Relaxed structures from a DFT study of the coincidence interface of RuAl(110) with Si-terminated 3C-SiC(111)

They can include metastable forms and reference structures, such as a clean host or a free molecule. Learned potentials proposed many of the starting structures, and made any amorphous part.

A slab (Al52C80Ru52Si80), relaxed in r2SCAN with the first 40 atoms held:
264
Lattice="-8.9482 8.4365 0 -5.9655 -12.6547 0 0 0 29.3144" pbc="T T F"
Si -5.22 -9.702 22.686
Si -7.457 -7.593 22.686
Si -4.474 -6.749 22.686
Si -9.694 -5.484 22.686
Si -6.711 -4.64 22.686
Si -3.728 -3.796 22.686
Si -11.931 -3.375 22.686
Si -8.948 -2.531 22.686
Si -5.965 -1.687 22.686
Si -2.983 -0.844 22.686
Si -11.185 -0.422 22.686
Si 0 0 22.686
Si -8.203 0.422 22.686
Si -5.22 1.265 22.686
Si -2.237 2.109 22.686
Si -10.44 2.531 22.686
Si -7.457 3.375 22.686
Si -4.474 4.218 22.686
Si -9.694 5.484 22.686
Si -6.711 6.327 22.686
C -6.96 -9.28 23.314
C -3.977 -8.436 23.314
C -9.197 -7.171 23.314
C -6.214 -6.327 23.314
C -3.231 -5.484 23.314
C -11.434 -5.062 23.314
C -8.451 -4.218 23.314
C -5.468 -3.375 23.314
C -13.671 -2.953 23.314
C -2.486 -2.531 23.314
C -10.688 -2.109 23.314
C -7.705 -1.265 23.314
C -4.723 -0.422 23.314
C -1.74 0.422 23.314
C -9.942 0.844 23.314
C -6.96 1.687 23.314
C -3.977 2.531 23.314
C -9.197 3.796 23.314
C -6.214 4.64 23.314
C -8.451 6.749 23.314
Ru -8.84 -7.513 6.422
Ru -5.825 -7.517 6.443
Ru -8.849 -3.301 6.45
Ru -5.845 -3.299 6.418
Ru -2.839 -3.283 6.449
Ru -2.864 0.921 6.444
Ru -5.825 -11.731 6.462
Al -7.33 -9.618 6.477
Al -13.294 -5.398 6.538
Al -10.349 -5.411 6.5
Al -7.339 -5.411 6.473
Al -4.325 -5.399 6.487
Ru -11.811 -3.289 6.487
Al -13.271 -1.178 6.509
Al -10.319 -1.187 6.533
Al -7.362 -1.194 6.493
Al -4.357 -1.184 6.484
Al -1.34 -1.175 6.513
Ru -11.784 0.922 6.469
Ru -8.831 0.932 6.489
Ru -5.866 0.924 6.465
Al -10.309 3.045 6.537
Al -7.346 3.033 6.538
Al -4.386 3.03 6.488
Ru -8.821 5.15 6.486
Ru -5.869 5.139 6.462
Ru -8.849 -9.624 8.541
Al -10.323 -7.506 8.51
Al -7.342 -7.517 8.5
Al -4.337 -7.515 8.538
Al -7.339 -3.289 8.495
Al -4.356 -3.291 8.499
Al -4.359 0.927 8.536
Al -1.362 0.918 8.524
Ru -5.831 -9.64 8.564
Ru -11.813 -5.404 8.629
Ru -8.839 -5.395 8.558
Ru -5.833 -5.404 8.551
Ru -2.863 -5.404 8.609
Al -13.294 -3.297 8.579
Al -10.326 -3.285 8.562
Ru -11.801 -1.178 8.632
Ru -8.831 -1.16 8.614
Ru -5.863 -1.178 8.556
Ru -2.85 -1.191 8.564
Al -10.32 0.94 8.58
Al -7.339 0.941 8.574
Ru -8.823 3.056 8.633
Ru -5.851 3.057 8.621
Al -10.31 5.145 8.569
Al -7.339 5.151 8.58
Ru -8.81 7.25 8.637
Al -7.368 -9.62 10.548
Ru -8.857 -7.486 10.597
Ru -5.841 -7.529 10.601
Al -7.314 -5.408 10.602
Ru -8.805 -3.288 10.617
Ru -5.856 -3.298 10.576
Ru -2.895 -3.334 10.639
Al -4.367 -1.182 10.577
Ru -2.83 0.905 10.604
Ru -5.86 -11.769 10.694
Al -10.32 -5.369 10.735
Al -4.381 -5.424 10.714
Ru -11.813 -3.309 10.698
Al -13.313 -1.202 10.694
Al -10.282 -1.163 10.742
Al -1.358 -1.226 10.698
Al -7.348 -1.144 10.686
Ru -11.81 0.95 10.697
Ru -8.837 0.992 10.701
Ru -5.837 0.957 10.658
Al -10.335 3.044 10.75
Al -4.324 3.037 10.697
Ru -8.813 5.148 10.725
Ru -5.823 5.17 10.678
Al -13.291 -5.402 10.804
Al -7.318 3.055 10.777
Al -7.366 -7.493 12.543
Al -4.407 -7.594 12.638
Al -4.474 -3.312 12.621
Al -10.205 -3.209 12.641
Al -7.267 -3.184 12.637
Al -4.243 0.96 12.648
Al -10.426 5.138 12.614
Al -10.278 -7.476 12.656
Al -13.365 -3.268 12.715
Ru -2.955 -1.209 12.71
Ru -5.792 -1.149 12.739
Al -1.411 0.759 12.735
Al -10.338 0.91 12.735
Al -7.348 0.993 12.693
Al -7.21 5.126 12.679
Ru -8.639 -9.65 12.783
Ru -5.949 -9.649 12.79
Ru -8.77 -5.388 12.803
Ru -5.994 -5.398 12.834
Ru -11.798 -1.196 12.823
Ru -8.758 -1.146 12.918
Ru -5.73 2.994 12.99
Ru -8.913 3.124 13.082
Ru -11.741 -5.21 13.219
Ru -3.031 -5.392 13.262
Ru -8.805 7.05 13.288
Si -9.701 -5.477 15.008
Si -6.713 -4.596 15.029
Si -3.035 -0.748 15.033
Si -11.265 -0.424 15.043
Si -7.371 3.322 14.994
Si -8.282 -10.423 15.08
Si -5.257 -9.631 15.05
Si -7.53 -7.587 15.118
Si -4.541 -6.668 15.099
Si -3.748 -3.719 15.123
Si -11.969 -3.29 15.078
Si -8.963 -2.391 15.077
Si -6.005 -1.623 15.075
Si -8.278 0.335 15.097
Si -5.295 1.39 15.116
Si -10.416 2.526 15.063
Si -4.573 4.158 15.071
Si -9.76 5.564 15.106
Si -6.77 6.346 15.117
Si -6.049 -12.528 15.155
C -11.45 -5.027 15.624
C -8.473 -4.156 15.643
C -9.188 3.839 15.6
C -4.031 -8.368 15.73
C -9.273 -7.171 15.701
C -6.275 -6.298 15.723
C -3.242 -5.439 15.652
C -5.486 -3.328 15.727
C -13.698 -2.888 15.735
C -2.518 -2.462 15.739
C -4.759 -0.34 15.723
C -1.805 0.518 15.741
C -10 0.839 15.728
C -8.496 6.823 15.667
C -6.991 -9.235 15.788
C -10.714 -2.081 15.762
C -7.039 1.657 15.766
C -4.023 2.561 15.841
C -6.279 4.671 15.751
C -7.696 -1.258 15.855
Si -4.02 -8.39 17.625
Si -9.243 -7.154 17.607
Si -6.25 -6.3 17.628
Si -3.246 -5.455 17.611
Si -11.463 -5.038 17.591
Si -8.478 -4.186 17.578
Si -5.495 -3.335 17.616
Si -13.703 -2.903 17.63
Si -2.522 -2.483 17.626
Si -10.722 -2.08 17.637
Si -4.761 -0.37 17.627
Si -1.789 0.487 17.631
Si -9.984 0.858 17.62
Si -7.006 1.691 17.643
Si -9.208 3.812 17.579
Si -6.262 4.667 17.63
Si -8.503 6.797 17.625
Si -6.99 -9.24 17.658
Si -7.725 -1.245 17.688
Si -4.015 2.565 17.682
C -10.973 -6.723 18.224
C -7.989 -5.881 18.216
C -4.982 -5.039 18.215
C -13.196 -4.616 18.205
C -1.997 -4.193 18.197
C -10.218 -3.786 18.215
C -4.251 -2.074 18.243
C -12.456 -1.65 18.248
C -1.273 -1.221 18.232
C -11.709 1.297 18.236
C -8.738 2.131 18.233
C -7.999 5.096 18.214
C -6.484 -10.937 18.262
C -8.728 -8.825 18.276
C -5.743 -7.979 18.269
C -7.229 -2.951 18.257
C -9.475 -0.823 18.267
C -6.484 0.022 18.291
C -3.511 0.872 18.281
C -5.766 2.977 18.263
Si -10.963 -6.726 20.14
Si -7.978 -5.885 20.135
Si -4.984 -5.044 20.138
Si -13.193 -4.622 20.137
Si -2.004 -4.2 20.132
Si -10.213 -3.784 20.136
Si -4.247 -2.085 20.146
Si -12.452 -1.662 20.15
Si -1.265 -1.239 20.147
Si -11.706 1.29 20.148
Si -8.73 2.132 20.144
Si -7.988 5.085 20.14
Si -6.482 -10.945 20.158
Si -8.723 -8.831 20.163
Si -5.738 -7.988 20.161
Si -7.228 -2.946 20.153
Si -9.472 -0.824 20.159
Si -6.482 0.021 20.172
Si -3.502 0.864 20.168
Si -5.751 2.976 20.157
C -5.975 -12.642 20.746
C -9.71 -5.473 20.743
C -6.72 -4.637 20.744
C -3.736 -3.783 20.734
C -11.945 -3.362 20.737
C -8.965 -2.524 20.746
C -10.457 2.548 20.747
C -7.484 3.394 20.747
C -9.714 5.501 20.74
C -6.731 6.34 20.738
C -8.216 -10.529 20.761
C -5.234 -9.685 20.758
C -7.472 -7.572 20.756
C -4.485 -6.732 20.754
C -5.98 -1.68 20.757
C -2.995 -0.831 20.757
C -11.204 -0.404 20.754
C -8.222 0.439 20.755
C -5.236 1.285 20.767
C -4.497 4.236 20.751

A slab (Al52C80Ru52Si80), relaxed in r2SCAN with the first 40 atoms held:
264
Lattice="-8.9482 8.4365 0 -5.9655 -12.6547 0 0 0 29.3144" pbc="T T F"
Si -5.22 -9.702 22.686
Si -7.457 -7.593 22.686
Si -4.474 -6.749 22.686
Si -9.694 -5.484 22.686
Si -6.711 -4.64 22.686
Si -3.728 -3.796 22.686
Si -11.931 -3.375 22.686
Si -8.948 -2.531 22.686
Si -5.965 -1.687 22.686
Si -2.983 -0.844 22.686
Si -11.185 -0.422 22.686
Si 0 0 22.686
Si -8.203 0.422 22.686
Si -5.22 1.265 22.686
Si -2.237 2.109 22.686
Si -10.44 2.531 22.686
Si -7.457 3.375 22.686
Si -4.474 4.218 22.686
Si -9.694 5.484 22.686
Si -6.711 6.327 22.686
C -6.96 -9.28 23.314
C -3.977 -8.436 23.314
C -9.197 -7.171 23.314
C -6.214 -6.327 23.314
C -3.231 -5.484 23.314
C -11.434 -5.062 23.314
C -8.451 -4.218 23.314
C -5.468 -3.375 23.314
C -13.671 -2.953 23.314
C -2.486 -2.531 23.314
C -10.688 -2.109 23.314
C -7.705 -1.265 23.314
C -4.723 -0.422 23.314
C -1.74 0.422 23.314
C -9.942 0.844 23.314
C -6.96 1.687 23.314
C -3.977 2.531 23.314
C -9.197 3.796 23.314
C -6.214 4.64 23.314
C -8.451 6.749 23.314
Ru -9.094 -7.937 6.42
Ru -9.126 -3.724 6.421
Ru -6.112 -3.715 6.445
Ru -6.133 0.491 6.446
Ru -6.157 4.708 6.406
Ru -6.13 -12.149 6.484
Al -7.598 -10.037 6.502
Ru -6.101 -7.94 6.467
Al -10.618 -5.842 6.459
Al -7.59 -5.828 6.485
Al -4.621 -5.821 6.528
Ru -12.124 -3.731 6.465
Ru -3.141 -3.712 6.477
Al -13.581 -1.614 6.545
Al -10.646 -1.623 6.494
Al -7.629 -1.614 6.48
Al -4.62 -1.604 6.496
Al -1.647 -1.607 6.527
Ru -12.102 0.493 6.479
Ru -9.135 0.498 6.455
Ru -3.131 0.496 6.457
Al -10.627 2.603 6.531
Al -7.651 2.6 6.486
Al -4.641 2.612 6.462
Ru -9.143 4.71 6.459
Al -7.66 6.811 6.491
Al -10.625 -7.94 8.463
Al -7.601 -7.938 8.519
Ru -12.119 -5.816 8.547
Ru -9.108 -5.827 8.532
Al -10.608 -3.715 8.517
Al -7.627 -3.72 8.493
Ru -9.148 -1.598 8.547
Al -7.635 0.5 8.534
Al -4.634 0.493 8.53
Ru -6.145 2.603 8.547
Al -7.632 4.719 8.51
Ru -6.126 -10.048 8.625
Al -4.64 -7.937 8.58
Ru -6.117 -5.827 8.612
Ru -3.154 -5.834 8.634
Al -13.602 -3.711 8.578
Al -4.63 -3.724 8.557
Ru -12.094 -1.591 8.639
Ru -6.125 -1.623 8.559
Ru -3.139 -1.618 8.603
Al -10.608 0.514 8.561
Al -1.654 0.496 8.572
Ru -9.122 2.624 8.605
Ru -3.15 2.599 8.55
Al -10.611 4.717 8.579
Ru -9.114 6.83 8.629
Ru -9.138 -7.948 10.549
Al -7.681 -1.598 10.534
Al -10.614 -5.82 10.574
Ru -6.16 -3.761 10.646
Ru -12.082 -3.701 10.638
Ru -9.09 -3.728 10.584
Ru -6.123 0.485 10.619
Al -4.661 2.592 10.609
Ru -6.138 4.735 10.577
Ru -6.137 -12.16 10.72
Al -7.671 -10.063 10.664
Ru -6.127 -7.932 10.694
Al -7.623 -5.866 10.666
Ru -3.162 -3.754 10.697
Al -10.578 -1.59 10.735
Al -4.625 -1.638 10.668
Al -1.642 -1.617 10.739
Ru -12.09 0.535 10.709
Ru -9.127 0.546 10.664
Ru -3.153 0.479 10.652
Al -7.588 2.617 10.681
Ru -9.089 4.733 10.677
Al -7.617 6.854 10.735
Al -4.647 -5.838 10.789
Al -13.577 -1.604 10.767
Al -10.604 2.636 10.764
Al -10.63 -7.931 12.547
Al -7.747 -7.987 12.554
Al -10.485 -3.632 12.641
Al -7.582 0.591 12.635
Al -10.545 4.768 12.638
Al -7.517 4.756 12.628
Al -4.599 -8.004 12.698
Ru -9.232 -5.824 12.706
Al -7.673 -3.836 12.685
Al -13.545 -3.661 12.678
Al -4.757 -3.679 12.665
Ru -6.257 -1.636 12.675
Al -4.669 0.383 12.686
Al -1.722 0.438 12.739
Al -10.6 0.513 12.705
Ru -12.017 -5.805 12.808
Ru -8.93 -1.594 12.826
Ru -3.16 -1.633 12.831
Ru -6.201 -10.047 12.891
Ru -12.014 -1.646 12.945
Ru -9.073 2.619 12.939
Ru -6.036 2.613 12.888
Ru -3.194 2.571 12.853
Ru -3.2 -5.634 13.246
Ru -9 6.841 13.229
Ru -6.251 -6.063 13.325
Si -8.258 -10.468 15.049
Si -5.216 -9.697 15.031
Si -12.69 -6.297 15.029
Si -9.713 -5.406 15.001
Si -6.015 -1.603 15.046
Si -10.417 2.502 15.019
Si -7.433 3.322 15.004
Si -6.048 -12.573 15.107
Si -7.514 -7.512 15.108
Si -4.504 -6.725 15.105
Si -3.754 -3.727 15.103
Si -11.961 -3.217 15.076
Si -8.993 -2.42 15.11
Si -3.052 -0.791 15.057
Si -11.281 -0.496 15.081
Si -5.304 1.395 15.092
Si -4.52 4.204 15.085
Si -9.777 5.532 15.124
Si -6.762 -4.527 15.159
Si -8.279 0.408 15.151
C -3.234 -5.455 15.641
C -11.461 -4.98 15.649
C -9.212 3.821 15.646
C -8.479 6.789 15.63
C -6.986 -9.22 15.686
C -4.039 -8.407 15.747
C -9.249 -7.129 15.694
C -6.245 -6.258 15.675
C -8.493 -4.142 15.738
C -5.484 -3.306 15.733
C -4.774 -0.336 15.717
C -1.802 0.486 15.725
C -10.021 0.821 15.727
C -6.258 4.665 15.704
C -13.712 -2.929 15.753
C -2.527 -2.486 15.767
C -7.721 -1.233 15.827
C -7.034 1.679 15.798
C -4.016 2.571 15.799
C -10.7 -2.082 15.856
Si -6.991 -9.242 17.611
Si -4.024 -8.407 17.632
Si -9.237 -7.137 17.604
Si -6.246 -6.284 17.626
Si -3.248 -5.464 17.599
Si -11.467 -5.02 17.582
Si -8.488 -4.167 17.627
Si -5.495 -3.323 17.63
Si -13.71 -2.924 17.636
Si -2.53 -2.494 17.644
Si -4.765 -0.363 17.619
Si -1.788 0.471 17.62
Si -9.991 0.85 17.628
Si -9.222 3.811 17.588
Si -6.251 4.669 17.598
Si -8.496 6.783 17.601
Si -10.717 -2.08 17.69
Si -7.732 -1.231 17.681
Si -7.003 1.704 17.663
Si -4.007 2.568 17.66
C -6.495 -10.933 18.241
C -8.72 -8.82 18.247
C -5.754 -7.976 18.235
C -10.969 -6.717 18.214
C -7.979 -5.875 18.219
C -4.983 -5.035 18.207
C -13.205 -4.627 18.218
C -2.011 -4.202 18.212
C -4.255 -2.065 18.249
C -1.27 -1.232 18.226
C -11.718 1.289 18.236
C -8.745 2.128 18.242
C -7.991 5.088 18.203
C -10.222 -3.784 18.264
C -7.226 -2.932 18.27
C -12.468 -1.66 18.265
C -9.471 -0.817 18.294
C -6.484 0.028 18.291
C -3.508 0.875 18.266
C -5.753 2.984 18.255
Si -6.489 -10.941 20.147
Si -8.719 -8.83 20.15
Si -5.746 -7.988 20.149
Si -10.961 -6.726 20.131
Si -7.974 -5.885 20.14
Si -4.986 -5.043 20.138
Si -13.198 -4.626 20.138
Si -2.01 -4.203 20.137
Si -1.263 -1.241 20.142
Si -11.71 1.287 20.148
Si -8.731 2.132 20.148
Si -7.982 5.084 20.131
Si -10.216 -3.785 20.157
Si -7.226 -2.936 20.161
Si -4.249 -2.081 20.151
Si -12.46 -1.665 20.159
Si -9.469 -0.819 20.174
Si -6.481 0.024 20.173
Si -3.502 0.867 20.159
Si -5.743 2.98 20.153
C -5.98 -12.638 20.742
C -10.456 -8.416 20.745
C -4.491 -6.734 20.746
C -9.707 -5.476 20.748
C -6.719 -4.632 20.745
C -3.741 -3.781 20.736
C -11.952 -3.365 20.748
C -10.461 2.545 20.75
C -7.48 3.393 20.743
C -9.712 5.498 20.736
C -6.729 6.338 20.738
C -8.219 -10.526 20.754
C -5.243 -9.682 20.752
C -7.473 -7.573 20.752
C -8.964 -2.521 20.759
C -5.979 -1.674 20.765
C -2.994 -0.828 20.753
C -11.208 -0.405 20.758
C -8.218 0.443 20.764
C -5.233 1.287 20.763

A periodic cell (Al78C80Ru78Si80), relaxed in r2SCAN with the first 66 atoms held:
316
Lattice="-8.9482 8.4365 0 -5.9655 -12.6547 0 -0.5415 -0.1772 22.9711" pbc="T T T"
Ru -5.83 0.071 0.756
Ru -14.835 -4.255 0.865
Ru -5.846 -4.298 0.894
Ru -8.827 -4.164 0.936
Ru -2.946 0.026 0.877
Ru -8.939 -8.382 0.957
Ru -5.937 -8.441 1.001
Ru -11.81 -4.176 1.018
Ru -2.784 -4.233 0.953
Ru -8.897 0.1 0.998
Al -10.466 2.028 0.991
Al -7.306 2.122 1.044
Al -7.402 6.338 1.048
Al -7.343 -10.523 1.148
Al -10.395 -6.262 1.058
Al -7.434 -6.333 1.115
Al -4.427 -2.185 1.053
Al -13.381 -2.126 1.132
Al -7.342 -2.06 1.09
Al -1.482 -2.079 1.075
Al -10.367 -2.037 1.066
Ru -12.033 0.028 1.13
Al -4.31 2.197 1.111
Ru -8.84 4.13 1.144
Ru -5.897 4.318 1.075
Al -4.449 -6.295 1.152
Si -8.289 -10.578 21.433
Si -10.53 -8.459 21.427
Si -4.511 -6.818 21.429
Si -12.781 -6.378 21.414
Si -6.78 -4.674 21.415
Si -14.988 -4.278 21.405
Si -3.815 -3.89 21.405
Si -9.026 -2.583 21.436
Si -6.049 -1.751 21.435
Si -11.249 -0.466 21.427
Si -8.294 0.38 21.442
Si -5.274 1.254 21.44
Si -10.503 2.496 21.383
Si -9.776 5.385 21.431
Si -5.265 -9.761 21.463
Si -7.514 -7.659 21.482
Si -9.771 -5.572 21.459
Si -11.979 -3.455 21.453
Si -3.044 -0.958 21.478
Si -7.533 3.327 21.459
C -7.003 -9.369 22.036
C -3.277 -5.556 22.022
C -8.513 -4.281 21.997
C -2.553 -2.676 22.047
C -10.741 -2.169 21.983
C -12.961 -0.067 22.005
C -10.011 0.809 22.033
C -9.258 3.713 22.019
C -6.298 4.601 22.003
C -9.242 -7.257 22.07
C -11.515 -5.171 22.063
C -5.529 -3.414 22.058
C -13.73 -3.068 22.112
C -7.768 -1.312 22.11
C -4.812 -0.457 22.087
C -1.851 0.371 22.123
C -7.01 1.588 22.067
C -4.039 2.533 22.087
C -8.579 6.692 22.057
C -6.235 -6.357 22.165
Ru -8.899 2.182 3.05
Ru -5.902 -10.544 3.139
Al -10.319 -8.409 3.135
Al -7.413 -8.408 3.093
Ru -11.858 -6.303 3.125
Ru -8.897 -6.269 3.118
Al -13.358 -4.201 3.129
Al -10.402 -4.17 3.14
Al -7.369 -4.183 3.059
Al -4.388 -4.202 3.066
Ru -11.871 -2.058 3.119
Ru -8.868 -2.084 3.088
Ru -5.879 -2.084 3.065
Ru -2.932 -2.062 3.092
Al -10.332 0.023 3.134
Al -7.373 0.03 3.088
Al -4.419 0.022 3.08
Al -1.396 0.003 3.117
Ru -11.866 2.107 3.133
Ru -5.877 2.13 3.083
Ru -2.894 2.099 3.134
Ru -8.885 6.323 3.064
Al -4.475 -8.418 3.215
Ru -5.916 -6.302 3.16
Al -7.351 4.249 3.218
Al -10.452 4.255 3.183
Ru -8.862 -8.421 5.219
Al -10.371 -6.301 5.24
Al -7.397 -6.297 5.243
Ru -14.844 -4.209 5.224
Ru -11.877 -4.196 5.226
Ru -8.873 -4.183 5.196
Ru -5.887 -4.186 5.189
Ru -2.943 -4.195 5.234
Al -10.379 -2.076 5.225
Al -7.381 -2.075 5.213
Al -4.396 -2.079 5.233
Al -1.426 -2.091 5.231
Ru -11.86 0.032 5.247
Ru -8.876 0.039 5.204
Ru -5.895 0.024 5.187
Ru -2.908 0.015 5.215
Al -10.369 2.138 5.243
Al -7.409 2.139 5.208
Al -4.404 2.127 5.234
Ru -8.901 4.241 5.23
Ru -5.878 4.238 5.225
Al -7.405 6.34 5.225
Al -7.368 -10.539 5.263
Ru -5.921 -8.42 5.252
Al -4.405 -6.309 5.268
Al -13.359 -2.083 5.266
Al -10.368 -8.416 7.303
Al -7.378 -8.423 7.341
Al -4.41 -8.405 7.347
Ru -11.886 -6.297 7.333
Ru -8.865 -6.302 7.334
Al -13.372 -4.187 7.335
Al -10.37 -4.191 7.282
Al -7.386 -4.186 7.281
Al -4.405 -4.196 7.34
Ru -8.896 -2.076 7.319
Ru -5.886 -2.092 7.326
Al -10.372 0.038 7.333
Al -7.392 0.026 7.303
Al -4.397 0.014 7.297
Al -1.415 0.014 7.342
Ru -5.919 2.129 7.313
Ru -2.901 2.111 7.337
Al -10.382 4.244 7.344
Al -7.4 4.24 7.294
Ru -5.889 -10.525 7.396
Ru -5.902 -6.307 7.374
Ru -11.862 -2.069 7.374
Ru -2.896 -2.092 7.383
Ru -11.859 2.149 7.383
Ru -8.891 2.148 7.372
Ru -8.886 6.343 7.376
Al -4.436 2.127 9.332
Ru -8.877 -8.43 9.395
Al -10.355 -6.31 9.379
Ru -11.84 -4.189 9.397
Ru -8.89 -4.197 9.365
Ru -5.932 -4.239 9.422
Al -7.405 -2.083 9.351
Ru -5.866 0.001 9.381
Ru -8.875 0.055 9.429
Ru -5.929 4.264 9.382
Al -7.395 -10.544 9.473
Ru -5.896 -8.382 9.485
Al -7.416 -6.327 9.504
Al -4.417 -6.293 9.522
Ru -14.852 -4.222 9.475
Ru -2.9 -4.189 9.503
Al -13.32 -2.066 9.509
Al -4.393 -2.13 9.462
Al -10.38 -2.043 9.467
Ru -2.928 -0.023 9.469
Ru -11.872 0.092 9.477
Al -7.368 2.136 9.467
Al -10.356 2.154 9.548
Ru -8.863 4.267 9.461
Al -7.396 6.38 9.514
Al -1.415 -2.09 9.57
Al -10.405 -8.411 11.329
Al -7.437 -8.504 11.425
Al -7.513 -4.212 11.408
Al -4.511 -4.204 11.387
Al -13.241 -4.116 11.416
Al -10.305 -4.077 11.424
Al -7.278 0.054 11.416
Al -7.351 4.271 11.434
Al -4.423 -8.433 11.513
Ru -5.986 -2.115 11.483
Ru -8.819 -2.046 11.525
Al -4.444 -0.136 11.506
Al -1.487 0.048 11.487
Al -10.387 0.082 11.463
Al -10.252 4.212 11.455
Ru -5.879 -10.543 11.597
Ru -11.807 -6.296 11.578
Ru -9.049 -6.299 11.603
Ru -5.72 2.094 11.553
Ru -3.006 2.1 11.566
Ru -11.805 -2.049 11.685
Ru -8.765 2.084 11.762
Ru -11.963 2.217 11.875
Ru -8.817 6.547 12.011
Ru -6.081 -6.295 12.055
Ru -2.892 -2.3 12.083
Si -8.297 -10.54 13.828
Si -5.363 -9.772 13.815
Si -4.506 -6.83 13.837
Si -12.738 -6.387 13.784
Si -9.751 -5.509 13.807
Si -11.999 -3.299 13.845
Si -6.073 -1.656 13.803
Si -5.356 1.324 13.85
Si -10.4 2.404 13.759
Si -7.616 3.245 13.841
Si -10.569 -8.499 13.896
Si -7.588 -7.581 13.882
Si -6.788 -4.629 13.904
Si -15.009 -4.198 13.852
Si -3.854 -3.783 13.878
Si -9.043 -2.54 13.854
Si -3.123 -0.777 13.932
Si -11.319 -0.585 13.865
Si -8.336 0.479 13.882
Si -9.812 5.431 13.894
C -6.284 -6.352 14.431
C -3.279 -5.509 14.361
C -11.512 -5.065 14.423
C -2.589 -2.521 14.443
C -8.526 6.716 14.402
C -7.072 -9.278 14.514
C -9.317 -7.21 14.513
C -8.525 -4.242 14.514
C -5.557 -3.37 14.517
C -13.753 -2.991 14.536
C -7.795 -1.251 14.497
C -4.844 -0.389 14.518
C -13.042 -0.077 14.504
C -1.823 0.421 14.517
C -10.079 0.741 14.537
C -9.32 3.758 14.527
C -6.349 4.572 14.478
C -10.733 -2.173 14.634
C -7.062 1.648 14.612
C -4.064 2.508 14.57
Si -3.299 -5.541 16.333
Si -7.061 -9.3 16.401
Si -9.293 -7.21 16.408
Si -6.287 -6.371 16.382
Si -11.52 -5.094 16.351
Si -8.535 -4.248 16.397
Si -5.561 -3.394 16.395
Si -13.762 -2.989 16.405
Si -2.598 -2.55 16.389
Si -7.798 -1.279 16.395
Si -4.829 -0.42 16.403
Si -13.024 -0.06 16.389
Si -1.83 0.406 16.406
Si -10.045 0.775 16.406
Si -7.054 1.655 16.447
Si -4.062 2.506 16.436
Si -9.303 3.751 16.396
Si -6.32 4.589 16.378
Si -8.54 6.703 16.361
Si -10.762 -2.158 16.459
C -6.549 -10.996 17.027
C -5.8 -8.055 17.022
C -11.036 -6.788 16.996
C -8.023 -5.952 17.004
C -5.037 -5.108 16.963
C -13.265 -4.696 16.99
C -10.269 -3.862 17.047
C -7.286 -2.984 17.022
C -4.314 -2.128 17.011
C -12.513 -1.74 17.042
C -1.329 -1.309 16.989
C -3.558 0.806 17.05
C -11.781 1.217 16.997
C -8.805 2.062 17.029
C -5.802 2.92 17.048
C -11.044 4.183 16.977
C -8.052 5.016 17
C -8.779 -8.888 17.058
C -9.518 -0.891 17.059
C -6.548 -0.036 17.061
Si -6.545 -10.999 18.914
Si -8.778 -8.887 18.94
Si -5.791 -8.065 18.927
Si -11.03 -6.794 18.9
Si -8.024 -5.959 18.915
Si -5.042 -5.117 18.88
Si -13.259 -4.692 18.894
Si -10.269 -3.856 18.933
Si -7.286 -2.991 18.91
Si -4.311 -2.149 18.912
Si -12.505 -1.738 18.925
Si -1.329 -1.321 18.908
Si -9.52 -0.886 18.925
Si -6.544 -0.034 18.938
Si -3.559 0.804 18.934
Si -11.769 1.21 18.894
Si -8.785 2.057 18.911
Si -5.797 2.923 18.923
Si -11.034 4.169 18.887
Si -8.044 5.005 18.904
C -10.515 -8.472 19.531
C -4.549 -6.797 19.53
C -12.774 -6.379 19.52
C -9.767 -5.552 19.548
C -6.77 -4.696 19.515
C -15.004 -4.266 19.519
C -3.814 -3.847 19.504
C -12.015 -3.443 19.541
C -9.008 -2.582 19.543
C -6.037 -1.731 19.549
C -11.254 -0.471 19.52
C -10.524 2.476 19.5
C -7.533 3.31 19.54
C -9.779 5.422 19.517
C -8.276 -10.593 19.552
C -5.285 -9.768 19.55
C -7.51 -7.632 19.569
C -3.063 -0.898 19.564
C -8.276 0.371 19.552
C -5.285 1.232 19.555
